Relaxed point defects in ZrGeO4 (I41/amd)

Each is one defect in a periodic cell, named by the atoms that it adds and removes. Nearby atoms may have rearranged, and its site needn't be the most stable one. Unless it was free, the lattice is the bulk crystal's, which may come from another functional.

O in place of one Zr atom (Ge12O49Zr11, charge -3, atomic moments summing to 0.9 μB), loosely relaxed in r2SCAN:
72
Lattice="6.7122 -6.7122 0 3.3561 -3.3561 9.4133 -3.3561 -10.0684 3.1378" pbc="T T T"
Ge 3.353 -5.049 0.813
Zr -0.037 -1.689 0.791
O -0.002 -3.784 1.129
O 3.351 -10.274 1.644
O 3.419 -6.294 2.042
O 3.364 -3.747 1.99
Zr 3.352 -8.44 2.4
Ge -0.029 -5.037 2.382
O -1.234 -8.508 2.697
O 5.451 -8.406 2.702
O 1.249 -8.317 2.701
O 1.244 -1.71 2.73
O 2.463 -11.843 3.376
O 1.345 -5.062 3.489
O -1.263 -11.734 3.599
O 1.149 -11.685 3.637
O 5.518 -11.732 3.653
Ge 0.005 -8.414 3.938
Ge 6.691 -8.387 3.937
Zr 3.359 -5.024 3.939
O 3.406 -13.944 4.16
O 3.299 -9.551 4.173
O 3.365 -16.455 4.369
O 3.435 -7.03 4.372
O 6.684 -7.109 5.137
O 0.002 -9.674 5.169
O 6.721 -9.631 5.167
O 0.017 -7.159 5.163
Zr 6.623 -11.748 5.437
Ge 3.367 -15.076 5.463
Ge 3.368 -8.41 5.466
Zr -0.015 -11.754 5.62
O 2.073 -5.032 5.836
O 4.646 -4.971 5.889
O 1.91 -11.807 6.089
O 4.776 -11.682 6.122
O 4.625 -15.096 6.708
O 2.119 -15.03 6.718
O 2.103 -8.399 6.699
O 4.618 -8.435 6.721
Ge 3.335 -11.742 7.037
Zr 0.016 -8.376 7.092
Zr 6.715 -8.435 7.079
Ge 3.327 -5.006 7.057
O 6.812 -10.46 7.446
O -0.138 -13.014 7.456
O 6.762 -13.038 7.466
O -0.067 -10.468 7.496
O 3.435 -13.004 8.285
O 3.255 -10.48 8.289
O 3.381 -6.3 8.253
O 3.361 -3.781 8.317
Zr 3.385 -15.072 8.601
Ge 6.709 -11.741 8.638
Zr 3.33 -8.404 8.623
Ge -0.009 -11.759 8.687
O 1.266 -8.34 8.938
O 5.444 -15.138 8.983
O 5.439 -8.412 9.008
O 7.963 -8.361 9.001
O 1.318 -11.993 9.789
O 8.003 -11.65 9.816
O 5.409 -11.587 9.796
O 5.416 -18.531 9.861
Ge 6.732 -15.118 10.215
Zr 3.353 -11.723 10.178
O 3.45 -13.838 10.546
O 3.301 -9.644 10.544
O 3.359 -16.387 10.564
O 6.933 -16.632 10.985
Ge 3.239 -15.1 11.717
Zr 6.726 -18.432 11.819

O in place of one Zr atom (Ge12O49Zr11, charge -5, atomic moments summing to 0.9 μB), loosely relaxed in r2SCAN:
72
Lattice="6.7122 -6.7122 0 3.3561 -3.3561 9.4133 -3.3561 -10.0684 3.1378" pbc="T T T"
Ge 3.405 -5.039 0.78
Zr -0.077 -1.619 0.779
O -0.025 -3.758 1.101
O 3.322 -10.282 1.675
O 3.394 -6.301 2.002
O 3.377 -3.742 1.959
O -1.189 -8.851 2.415
Zr 3.239 -8.44 2.421
Ge -0.003 -5.006 2.355
O 1.214 -1.651 2.63
O 5.408 -8.372 2.707
O 1.131 -8.206 2.741
O -1.401 -11.692 3.428
O 1.383 -5.007 3.442
O 1.145 -11.674 3.644
O 5.564 -11.703 3.652
Ge 6.694 -8.357 3.891
Ge -0.307 -8.256 3.885
Zr 3.414 -5.022 3.897
O 4.558 -14.282 4.067
O 3.296 -9.583 4.178
O 3.147 -16.263 4.294
O 3.382 -7.041 4.368
O -0.191 -9.559 5.103
O 6.788 -9.605 5.119
O 6.704 -7.118 5.139
O 0.174 -7.096 5.176
Ge 3.444 -14.896 5.443
O 3.005 -13.127 5.362
Zr 0.007 -11.66 5.391
Zr 6.689 -11.726 5.421
Ge 3.341 -8.433 5.459
O 2.107 -4.988 5.789
O 4.65 -4.971 5.884
O 4.919 -11.554 6.261
O 1.753 -11.277 6.291
O 2.137 -15.2 6.703
O 2.106 -8.423 6.721
O 4.633 -8.408 6.684
O 4.63 -15.048 6.756
Ge 3.309 -11.857 6.826
Ge 3.329 -5.063 7.039
Zr 0.005 -8.376 7.06
Zr 6.734 -8.374 7.054
O -0.049 -13.005 7.364
O -0.34 -10.416 7.42
O 6.833 -13.035 7.502
O 6.927 -10.402 7.465
O 3.314 -13.014 8.205
O 3.37 -10.531 8.224
O 3.294 -6.342 8.234
O 3.271 -3.786 8.245
Ge -0.053 -11.715 8.542
Zr 3.394 -15.089 8.597
Ge 6.709 -11.701 8.616
Zr 3.334 -8.499 8.602
O 5.46 -15.124 8.988
O 1.257 -8.494 8.977
O 5.466 -8.431 8.992
O 8.027 -8.27 8.987
O 1.248 -11.773 9.71
O 5.437 -18.504 9.804
O 5.415 -11.607 9.794
O 7.968 -11.645 9.834
Zr 3.36 -11.76 10.068
Ge 6.715 -15.129 10.245
O 3.528 -13.87 10.443
O 3.266 -9.651 10.543
O 3.327 -16.36 10.569
O 6.732 -16.518 11.267
Zr 6.807 -18.472 11.689
Ge 3.359 -15.043 11.76

O in place of one Ge atom (Ge11O49Zr12, charge +2), loosely relaxed in r2SCAN:
72
Lattice="6.7122 -6.7122 0 3.3561 -3.3561 9.4133 -3.3561 -10.0684 3.1378" pbc="T T T"
Ge 3.383 -5.027 0.76
Zr -0.014 -1.711 0.817
O -0.004 -3.772 1.114
O 3.311 -10.491 1.977
O 3.376 -6.276 1.995
O 3.293 -3.772 1.991
Zr 3.347 -8.385 2.294
Ge -0.061 -5.029 2.344
O -1.293 -8.455 2.66
O 5.433 -8.432 2.682
O 1.254 -8.325 2.658
O 1.233 -1.596 2.705
O 1.255 -11.815 3.579
O -1.287 -11.655 3.622
O 5.418 -11.698 3.589
O 1.217 -5.048 3.556
Zr 3.233 -5.011 3.841
Ge -0.028 -8.378 3.852
Ge 6.68 -8.334 3.92
Zr 3.333 -11.701 3.987
O 3.341 -9.639 4.237
O 3.42 -7.1 4.23
O 3.123 -16.256 4.251
O 3.27 -14.026 4.297
O 0.051 -9.62 5.101
O 6.719 -9.617 5.123
O -0.068 -7.132 5.101
O 6.625 -7.067 5.132
O 3.423 -15.105 5.31
Ge 3.476 -8.365 5.435
Zr -0.02 -11.739 5.487
Zr 6.684 -11.702 5.488
O 4.542 -4.994 5.689
O 2.085 -11.715 5.823
O 2.074 -5.018 5.794
O 4.584 -11.81 5.855
O 2.538 -15.007 6.34
O 2.229 -8.35 6.685
O 4.668 -8.45 6.701
Zr 0.247 -8.37 6.866
Ge 3.331 -5.039 7.021
Ge 3.315 -11.787 7.076
Zr 6.721 -8.396 7.056
O 6.819 -12.988 7.323
O 0.023 -10.453 7.349
O 0.001 -12.989 7.362
O 6.7 -10.485 7.387
O 5.203 -14.926 8.069
O 3.395 -6.304 8.239
O 3.226 -13.04 8.298
O 3.343 -10.499 8.272
O 3.348 -3.799 8.287
Ge 6.722 -11.769 8.589
Ge -0.003 -11.713 8.58
Zr 3.403 -8.402 8.618
Zr 3.237 -15.109 8.813
O 1.203 -8.367 8.92
O 7.945 -8.318 8.906
O 5.437 -8.46 8.998
O 5.323 -15.67 9.336
O 5.449 -18.465 9.806
O 5.438 -11.797 9.789
O 1.239 -11.718 9.821
O 7.969 -11.739 9.829
Zr 3.336 -11.735 10.172
Ge 6.824 -15.168 10.271
O 3.27 -9.642 10.537
O 3.1 -16.37 10.613
O 3.379 -13.86 10.572
O 6.796 -16.379 11.548
Zr 6.689 -18.491 11.718
Ge 3.319 -15.11 11.815

O in place of one Ge atom (Ge11O49Zr12, charge +4, atomic moments summing to 1.7 μB), loosely relaxed in r2SCAN:
72
Lattice="6.7122 -6.7122 0 3.3561 -3.3561 9.4133 -3.3561 -10.0684 3.1378" pbc="T T T"
Ge 3.447 -5.046 0.756
Zr -0.015 -1.778 0.848
O -0.023 -3.808 1.122
O 3.313 -6.281 1.99
O 3.446 -3.778 1.972
O 3.418 -10.544 2.073
Zr 3.356 -8.334 2.308
Ge -0.077 -5.039 2.381
O -1.309 -8.514 2.657
O 5.449 -8.383 2.694
O 1.257 -8.34 2.666
O 1.233 -1.63 2.713
O 3.445 -13.317 3.062
O -1.288 -11.727 3.634
O 1.275 -11.714 3.621
O 5.416 -11.621 3.636
O 1.219 -5.02 3.563
Ge -0.038 -8.388 3.841
Zr 3.214 -4.988 3.829
Ge 6.694 -8.344 3.944
Zr 3.325 -11.497 4.153
O 3.372 -9.497 4.245
O 3.455 -7.022 4.241
O 3.069 -16.037 4.468
O 0.046 -9.632 5.085
O 6.673 -9.622 5.146
O -0.06 -7.128 5.074
O 6.72 -7.079 5.173
Zr -0.031 -11.743 5.478
Zr 6.664 -11.703 5.494
Ge 3.535 -8.25 5.466
O 3.417 -15.316 5.558
O 2.017 -5.03 5.838
O 4.467 -4.991 5.77
O 4.565 -11.886 5.887
O 2.077 -11.664 5.91
O 2.463 -15.289 6.52
O 2.272 -8.364 6.688
O 4.708 -8.397 6.732
Zr 0.316 -8.38 6.806
Ge 3.328 -11.819 7.138
Zr 6.758 -8.434 7.074
Ge 3.24 -5.081 7.08
O 0.048 -12.99 7.329
O 6.772 -13.063 7.378
O 6.651 -10.529 7.4
O -0.059 -10.41 7.374
O 5.187 -14.973 7.996
O 3.282 -13.108 8.317
O 3.405 -10.532 8.32
O 3.363 -6.355 8.269
O 3.33 -3.873 8.386
Ge 0.01 -11.727 8.537
Ge 6.713 -11.795 8.609
Zr 3.468 -8.434 8.646
Zr 3.092 -15.144 8.84
O 8.021 -8.451 8.911
O 1.238 -8.413 8.879
O 5.484 -8.447 9.017
O 5.262 -15.234 9.319
O 5.459 -18.62 9.74
O 5.451 -11.901 9.827
O 1.257 -11.755 9.78
O 7.968 -11.754 9.849
Ge 6.932 -15.051 10.241
Zr 3.368 -11.766 10.203
O 3.214 -16.394 10.637
O 3.291 -13.874 10.604
O 3.198 -9.666 10.586
O 6.291 -16.52 11.132
Zr 6.719 -18.623 11.57
Ge 3.341 -15.12 11.848

O in place of one Ge atom (Ge11O49Zr12, charge -2), loosely relaxed in r2SCAN:
72
Lattice="6.7122 -6.7122 0 3.3561 -3.3561 9.4133 -3.3561 -10.0684 3.1378" pbc="T T T"
Ge 3.35 -5.028 0.776
Zr -0.017 -1.713 0.775
O 0.016 -3.785 1.107
O 6.205 -6.348 1.227
O 3.344 -10.476 2.029
O 3.307 -6.311 1.972
O 3.335 -3.765 1.995
Zr 3.338 -8.42 2.376
Ge 0.034 -5.033 2.352
O -1.278 -8.45 2.734
O 5.428 -8.519 2.707
O 1.244 -8.379 2.718
O 1.253 -1.693 2.668
O 1.256 -11.76 3.569
O -1.265 -11.682 3.561
O 5.494 -11.725 3.576
O 1.311 -5.018 3.563
Zr 3.377 -11.904 3.938
Ge -0.019 -8.369 3.946
Ge 6.705 -8.34 3.895
Zr 3.412 -5.04 3.877
O 3.338 -13.838 4.193
O 3.324 -9.659 4.273
O 3.362 -7.121 4.263
O 6.746 -9.624 5.116
O 0.059 -7.076 5.119
O 6.734 -7.11 5.136
O -0.033 -9.633 5.162
Zr 0.014 -11.723 5.49
Zr 6.748 -11.715 5.496
Ge 3.336 -8.4 5.48
O 3.17 -16.076 5.712
O 2.09 -11.723 5.847
O 2.145 -4.962 5.848
O 4.665 -4.951 5.769
O 4.654 -11.727 5.853
O 2.149 -15.353 6.542
O 2.1 -8.353 6.712
O 4.633 -8.38 6.676
O 4.691 -14.818 6.894
Ge 3.37 -11.741 7.043
Zr 6.724 -8.35 7.039
Ge 3.434 -4.934 7.05
Zr -0.123 -8.354 7.08
O 0.044 -12.999 7.395
O 6.777 -12.959 7.399
O -0.036 -10.482 7.416
O 6.717 -10.447 7.419
O 3.38 -10.454 8.248
O 3.43 -6.246 8.236
O 3.269 -12.956 8.296
O 3.352 -3.729 8.357
Zr 3.481 -15.054 8.481
Ge 0.001 -11.744 8.643
Ge 6.705 -11.721 8.629
Zr 3.36 -8.371 8.57
O 7.926 -8.348 8.94
O 5.427 -8.38 8.982
O 1.305 -8.322 8.97
O 5.478 -15.151 9.095
O 5.441 -18.447 9.841
O 7.956 -11.825 9.85
O 1.273 -11.724 9.843
O 5.427 -11.746 9.832
Ge 6.796 -15.058 10.213
Zr 3.322 -11.747 10.197
O 3.391 -13.816 10.543
O 3.328 -16.363 10.557
O 3.353 -9.658 10.557
O 6.835 -16.354 11.369
Ge 3.361 -15.086 11.747
Zr 6.683 -18.339 11.959

O in place of one Ge atom (Ge11O49Zr12, charge -4), loosely relaxed in r2SCAN:
72
Lattice="6.7122 -6.7122 0 3.3561 -3.3561 9.4133 -3.3561 -10.0684 3.1378" pbc="T T T"
Ge 3.36 -5.019 0.799
Zr 0.01 -1.57 0.798
O 0 -3.736 1.138
O 6.01 -6.322 1.245
O 3.318 -10.487 2.02
O 3.338 -6.323 1.97
O 3.331 -3.768 2.02
Zr 3.357 -8.409 2.378
Ge 0.029 -4.998 2.36
O 5.437 -8.496 2.723
O -1.205 -8.173 2.682
O 1.278 -1.748 2.746
Zr 3.367 -15.053 2.822
O 1.305 -8.307 2.764
O -1.238 -11.859 3.576
O 1.262 -11.789 3.578
O 5.458 -11.737 3.563
O 1.272 -5.023 3.592
Zr 3.356 -11.872 3.94
Ge -0.001 -8.359 3.938
Ge 6.701 -8.426 3.925
Zr 3.506 -5.013 3.944
O 4.126 -16.389 4.335
O 3.36 -13.774 4.325
O 3.345 -9.658 4.301
O 3.404 -7.122 4.296
O 0.047 -9.675 5.093
O 6.637 -7.157 5.118
O 6.664 -9.677 5.153
O 0.028 -7.106 5.159
Zr 0.006 -11.756 5.494
Zr 6.732 -11.747 5.5
Ge 3.336 -8.393 5.51
O 2.081 -11.717 5.877
O 4.648 -11.706 5.875
O 2.083 -5.009 5.894
O 4.637 -4.956 5.911
O 2.036 -15.054 6.737
O 4.676 -15.104 6.73
O 4.613 -8.366 6.727
O 2.082 -8.345 6.729
Ge 3.365 -11.743 7.067
Zr -0.15 -8.382 7.077
Zr 6.72 -8.329 7.067
Ge 3.361 -4.962 7.095
O 0.007 -12.985 7.426
O 6.695 -12.98 7.427
O 0.002 -10.476 7.411
O 6.723 -10.447 7.454
Zr 3.352 -15.105 8.237
O 3.391 -12.97 8.315
O 3.369 -10.441 8.253
O 3.355 -6.252 8.293
O 3.322 -3.711 8.32
Zr 3.335 -8.348 8.634
Ge -0.003 -11.726 8.659
Ge 6.695 -11.731 8.651
O 7.922 -8.267 8.943
O 5.425 -15.072 9.029
O 1.267 -8.386 9.024
O 5.429 -8.369 9.005
O 5.354 -18.449 9.736
O 1.302 -11.719 9.801
O 7.947 -11.84 9.865
O 5.428 -11.719 9.863
Ge 6.696 -15.111 10.221
Zr 3.326 -11.716 10.218
O 3.342 -16.33 10.514
O 3.395 -9.606 10.535
O 3.349 -13.685 10.75
O 6.706 -16.395 11.406
Ge 3.363 -15.102 11.748

O in place of one Ge atom (Ge11O49Zr12, charge -6), loosely relaxed in r2SCAN:
72
Lattice="6.7122 -6.7122 0 3.3561 -3.3561 9.4133 -3.3561 -10.0684 3.1378" pbc="T T T"
Zr -0.01 -1.685 0.814
Ge 3.476 -5.242 0.915
O 0.142 -3.812 1.127
O 6.178 -6.454 1.386
O 4.787 -6.372 1.794
O 3.422 -3.772 1.941
O 3.333 -10.329 2.141
O 2.63 -6.164 2.243
Zr 3.446 -8.211 2.381
Ge 0.146 -5.043 2.394
O -1.273 -8.486 2.646
O 1.29 -8.486 2.724
O 1.311 -1.683 2.729
O 5.507 -8.688 2.759
O -1.25 -11.685 3.534
O 5.499 -11.726 3.514
O 1.257 -11.755 3.56
O 1.247 -4.708 3.717
Zr 3.407 -11.776 3.771
Ge -0.027 -8.434 3.87
O 3.443 -13.757 4.017
Ge 6.755 -8.446 3.957
Zr 3.505 -4.971 3.973
O 3.384 -9.62 4.344
O 3.567 -7.085 4.337
O 0.072 -7.088 4.952
O -0.007 -9.696 5.084
O 6.618 -7.126 5.078
O 6.727 -9.627 5.279
Zr 0.057 -11.811 5.453
Zr 6.764 -11.738 5.546
Ge 3.408 -8.371 5.542
O 4.665 -11.693 5.801
O 2.117 -11.769 5.85
O 2.18 -4.977 5.894
O 4.712 -4.957 5.978
O 4.645 -15.09 6.582
O 2.111 -8.334 6.694
O 2.048 -14.754 6.826
O 4.649 -8.409 6.799
Zr -0.185 -8.446 6.946
Ge 3.419 -11.734 7.02
Ge 3.415 -4.912 7.147
O 6.823 -13.099 7.168
Zr 6.72 -8.534 7.214
O 0.111 -10.507 7.326
O -0.04 -12.96 7.439
O 6.723 -10.711 7.557
Zr 3.404 -15.096 8.247
O 3.344 -10.462 8.247
O 3.632 -12.926 8.299
O 3.391 -6.257 8.295
O 3.405 -3.654 8.377
Ge 0.023 -11.666 8.628
Zr 3.348 -8.386 8.661
O 5.444 -15.373 8.847
Ge 6.647 -12.275 8.78
O 1.364 -8.409 9.019
O 7.993 -8.373 8.961
O 5.525 -8.524 9.074
O 5.439 -18.394 9.805
O 8.049 -11.84 9.849
O 1.321 -11.699 9.793
O 5.495 -11.44 9.932
Ge 6.634 -14.55 9.955
Zr 3.457 -11.758 10.206
O 3.523 -13.861 10.528
O 3.311 -16.508 10.628
O 3.335 -9.693 10.622
O 6.656 -16.086 11.174
Ge 3.381 -15.156 11.707
Zr 6.694 -18.116 11.772

O in place of one Ge atom (Ge11O49Zr12, charge +1, atomic moments summing to 0.9 μB), loosely relaxed in r2SCAN:
72
Lattice="6.7122 -6.7122 0 3.3561 -3.3561 9.4133 -3.3561 -10.0684 3.1378" pbc="T T T"
Zr -0.018 -1.537 0.741
Ge 3.389 -5.041 0.75
O -0.036 -3.759 1.078
O 3.338 -10.546 1.966
O 3.381 -6.29 1.985
O 3.305 -3.784 1.98
Zr 3.358 -8.414 2.273
Ge -0.074 -4.984 2.316
O -1.275 -8.403 2.652
O 1.269 -8.37 2.659
O 5.417 -8.384 2.674
O 1.248 -1.634 2.707
O 1.204 -5.025 3.528
O 1.261 -11.807 3.571
O -1.271 -11.697 3.608
O 5.413 -11.716 3.58
Ge -0.017 -8.387 3.849
Zr 3.222 -5.024 3.814
Ge 6.679 -8.324 3.893
Zr 3.33 -11.701 3.973
O 3.307 -16.373 4.073
O 3.354 -9.645 4.219
O 3.367 -7.12 4.212
O 3.075 -13.89 4.591
O 0.036 -9.632 5.097
O 6.685 -9.617 5.095
O -0.069 -7.139 5.09
O 6.66 -7.063 5.116
Ge 3.462 -8.378 5.426
Zr -0.041 -11.748 5.487
Zr 6.671 -11.704 5.459
O 4.551 -5.075 5.613
O 2.055 -5.076 5.736
O 3.509 -14.333 5.787
O 2.068 -11.671 5.845
O 4.581 -11.77 5.853
O 2.545 -14.959 6.542
O 2.211 -8.399 6.676
O 4.668 -8.426 6.677
Zr 0.231 -8.393 6.875
Ge 3.338 -5.145 6.924
Zr 6.726 -8.403 7.039
Ge 3.313 -11.754 7.08
O 6.796 -13.007 7.304
O 0.014 -13.011 7.365
O -0.024 -10.466 7.359
O 6.697 -10.496 7.368
O 5.253 -14.916 8.144
O 3.43 -3.847 8.078
O 3.361 -6.354 8.179
O 3.257 -13.017 8.3
O 3.365 -10.478 8.279
Ge 6.698 -11.787 8.567
Ge -0.014 -11.737 8.59
Zr 3.398 -8.387 8.639
Zr 3.243 -15.1 8.805
O 1.193 -8.432 8.934
O 7.963 -8.31 8.917
O 5.448 -8.479 8.984
O 5.314 -15.709 9.374
O 5.423 -18.521 9.787
O 5.429 -11.81 9.783
O 1.255 -11.707 9.795
O 7.95 -11.748 9.792
Zr 3.325 -11.723 10.171
Ge 6.845 -15.276 10.311
O 3.085 -16.382 10.606
O 3.361 -13.86 10.572
O 3.286 -9.643 10.552
O 6.783 -16.459 11.614
Zr 6.699 -18.651 11.796
Ge 3.325 -15.122 11.805

O in place of one Ge atom (Ge11O49Zr12, charge +5, atomic moments summing to 2.6 μB), loosely relaxed in r2SCAN:
72
Lattice="6.7122 -6.7122 0 3.3561 -3.3561 9.4133 -3.3561 -10.0684 3.1378" pbc="T T T"
Ge 3.458 -5.028 0.755
Zr -0.034 -1.819 0.87
O -0.124 -3.846 1.133
O 3.285 -6.271 1.977
O 3.497 -3.784 1.989
O 3.362 -10.508 2.139
Zr 3.33 -8.299 2.333
Ge -0.092 -5.09 2.383
O -1.374 -8.355 2.7
O 1.218 -8.421 2.669
O 5.426 -8.384 2.697
O 1.211 -1.642 2.713
O 3.244 -13.23 2.898
O -1.293 -11.826 3.65
O 5.351 -11.787 3.605
O 1.271 -11.684 3.622
O 1.187 -4.98 3.573
Zr 3.196 -4.983 3.83
Ge -0.066 -8.386 3.856
Ge 6.673 -8.349 3.945
Zr 3.32 -11.424 4.188
O 3.408 -7.011 4.231
O 3.393 -9.468 4.277
O 3.09 -16.051 4.435
O -0.047 -9.64 5.093
O 6.65 -9.637 5.142
O 0.01 -7.126 5.085
O 6.703 -7.098 5.19
O 3.357 -15.248 5.508
Zr -0.053 -11.76 5.491
Zr 6.666 -11.718 5.505
Ge 3.533 -8.206 5.484
O 4.47 -5.038 5.756
O 4.57 -11.808 5.89
O 2.073 -11.717 5.903
O 2.015 -5.041 5.852
O 2.462 -15.371 6.517
O 2.273 -8.386 6.69
O 4.714 -8.35 6.741
Zr 0.316 -8.383 6.795
Ge 3.327 -11.841 7.136
Zr 6.758 -8.432 7.068
Ge 3.257 -5.13 7.072
O -0.02 -12.997 7.335
O 6.698 -13.077 7.39
O 6.694 -10.522 7.409
O 0.007 -10.437 7.366
O 5.22 -15.169 8.075
O 3.344 -13.146 8.293
O 3.374 -10.556 8.321
O 3.373 -6.383 8.281
O 3.319 -3.924 8.391
Ge 0.025 -11.739 8.544
Ge 6.696 -11.793 8.608
Zr 3.484 -8.463 8.64
O 1.254 -8.421 8.847
Zr 3.098 -15.139 8.851
O 8.046 -8.427 8.917
O 5.511 -8.393 8.999
O 5.294 -14.814 9.374
O 5.477 -18.527 9.767
O 1.271 -11.913 9.768
O 5.442 -11.868 9.839
O 7.942 -11.832 9.861
Ge 6.986 -14.82 10.187
Zr 3.361 -11.779 10.202
O 3.392 -16.37 10.618
O 3.121 -13.861 10.642
O 3.292 -9.691 10.566
O 6.847 -16.52 10.99
Zr 6.724 -18.721 11.556
Ge 3.324 -15.115 11.854

O in place of one Ge atom (Ge11O49Zr12, charge +3, atomic moments summing to 0.9 μB), loosely relaxed in r2SCAN:
72
Lattice="6.7122 -6.7122 0 3.3561 -3.3561 9.4133 -3.3561 -10.0684 3.1378" pbc="T T T"
Ge 3.431 -5.047 0.757
Zr -0.013 -1.78 0.845
O -0.009 -3.799 1.131
O 3.323 -6.286 1.995
O 3.454 -3.781 1.978
O 3.396 -10.547 2.063
Zr 3.358 -8.342 2.309
Ge -0.072 -5.04 2.384
O -1.308 -8.534 2.665
O 5.45 -8.384 2.687
O 1.254 -8.337 2.668
O 1.233 -1.624 2.717
O 3.468 -13.359 3.1
O -1.279 -11.71 3.641
O 1.272 -11.7 3.628
O 5.435 -11.616 3.645
O 1.237 -5.022 3.559
Zr 3.249 -4.991 3.846
Ge -0.039 -8.388 3.85
Ge 6.685 -8.344 3.945
Zr 3.343 -11.497 4.126
O 3.371 -9.494 4.248
O 3.433 -7.027 4.251
O 3.041 -16.041 4.452
O 0.03 -9.619 5.109
O 6.676 -9.628 5.143
O -0.07 -7.131 5.087
O 6.654 -7.105 5.186
O 3.397 -15.305 5.542
Zr -0.02 -11.738 5.489
Zr 6.698 -11.702 5.504
Ge 3.495 -8.251 5.485
O 2.066 -4.991 5.821
O 4.525 -5.004 5.759
O 4.573 -11.87 5.882
O 2.104 -11.671 5.877
O 2.461 -15.285 6.537
O 2.237 -8.366 6.706
O 4.679 -8.416 6.743
Zr 0.243 -8.369 6.851
Ge 3.333 -11.804 7.134
Zr 6.738 -8.416 7.066
Ge 3.303 -5.078 7.058
O 0.054 -12.992 7.334
O 6.858 -13.004 7.343
O 6.643 -10.506 7.402
O 0.019 -10.448 7.354
O 5.111 -14.957 7.91
O 3.205 -13.06 8.334
O 3.405 -10.516 8.321
O 3.375 -6.342 8.269
O 3.352 -3.874 8.375
Ge 0.008 -11.726 8.55
Ge 6.729 -11.784 8.602
Zr 3.427 -8.424 8.653
Zr 3.206 -15.129 8.831
O 7.998 -8.46 8.907
O 1.215 -8.373 8.914
O 5.461 -8.436 9.025
O 5.299 -15.523 9.245
O 5.452 -18.633 9.746
O 5.459 -11.893 9.819
O 1.244 -11.736 9.807
O 7.972 -11.728 9.853
Ge 6.786 -15.049 10.197
Zr 3.36 -11.763 10.2
O 3.352 -13.871 10.597
O 3.217 -9.665 10.59
O 3.201 -16.393 10.652
O 6.284 -16.524 11.166
Zr 6.708 -18.613 11.57
Ge 3.348 -15.115 11.844

O in place of one Ge atom (Ge11O49Zr12, charge -1, atomic moments summing to 0.9 μB), loosely relaxed in r2SCAN:
72
Lattice="6.7122 -6.7122 0 3.3561 -3.3561 9.4133 -3.3561 -10.0684 3.1378" pbc="T T T"
Ge 3.366 -5.025 0.784
Zr -0.004 -1.736 0.786
O 0.03 -3.787 1.107
O 6.208 -6.285 1.339
O 3.352 -10.456 2.016
O 3.316 -6.298 1.996
O 3.321 -3.767 2.009
Ge 0.016 -5.043 2.346
Zr 3.342 -8.41 2.379
O 5.442 -8.527 2.705
O -1.269 -8.45 2.713
O 1.251 -8.363 2.719
O 1.251 -1.659 2.679
O 1.254 -11.77 3.571
O -1.267 -11.696 3.566
O 5.481 -11.72 3.567
O 1.283 -5.028 3.574
Zr 3.37 -11.896 3.924
Ge -0.022 -8.372 3.936
Ge 6.707 -8.379 3.913
Zr 3.338 -5.03 3.898
O 3.401 -13.839 4.149
O 3.336 -9.653 4.267
O 3.401 -7.105 4.275
O -0.019 -9.64 5.148
O 6.759 -9.641 5.138
O 0.043 -7.093 5.129
O 6.671 -7.119 5.131
Zr 0.02 -11.727 5.489
Zr 6.725 -11.728 5.51
Ge 3.357 -8.4 5.478
O 3.084 -16.107 5.818
O 2.094 -11.748 5.838
O 4.648 -11.729 5.846
O 4.648 -4.946 5.772
O 2.133 -4.963 5.864
O 2.182 -15.213 6.491
O 2.106 -8.366 6.7
O 4.633 -8.392 6.694
O 4.656 -15.012 6.832
Ge 3.368 -11.754 7.04
Zr -0.066 -8.369 7.053
Zr 6.725 -8.365 7.052
Ge 3.424 -4.924 7.069
O 0.027 -12.999 7.4
O 6.738 -12.977 7.405
O 0.009 -10.478 7.412
O 6.715 -10.458 7.422
O 3.421 -6.247 8.242
O 3.31 -12.992 8.277
O 3.372 -10.475 8.254
O 3.366 -3.718 8.387
Zr 3.448 -15.082 8.548
Ge 0.009 -11.737 8.639
Ge 6.711 -11.728 8.633
Zr 3.372 -8.384 8.573
O 5.478 -15.047 9.021
O 5.447 -8.371 8.982
O 7.949 -8.365 8.952
O 1.304 -8.321 8.955
O 5.44 -18.422 9.829
O 7.976 -11.775 9.849
O 1.274 -11.734 9.847
O 5.441 -11.747 9.842
Ge 6.775 -15.016 10.18
Zr 3.34 -11.752 10.193
O 3.355 -16.35 10.536
O 3.386 -13.825 10.544
O 3.353 -9.658 10.544
O 6.766 -16.326 11.32
Ge 3.36 -15.091 11.755
Zr 6.704 -18.302 11.889
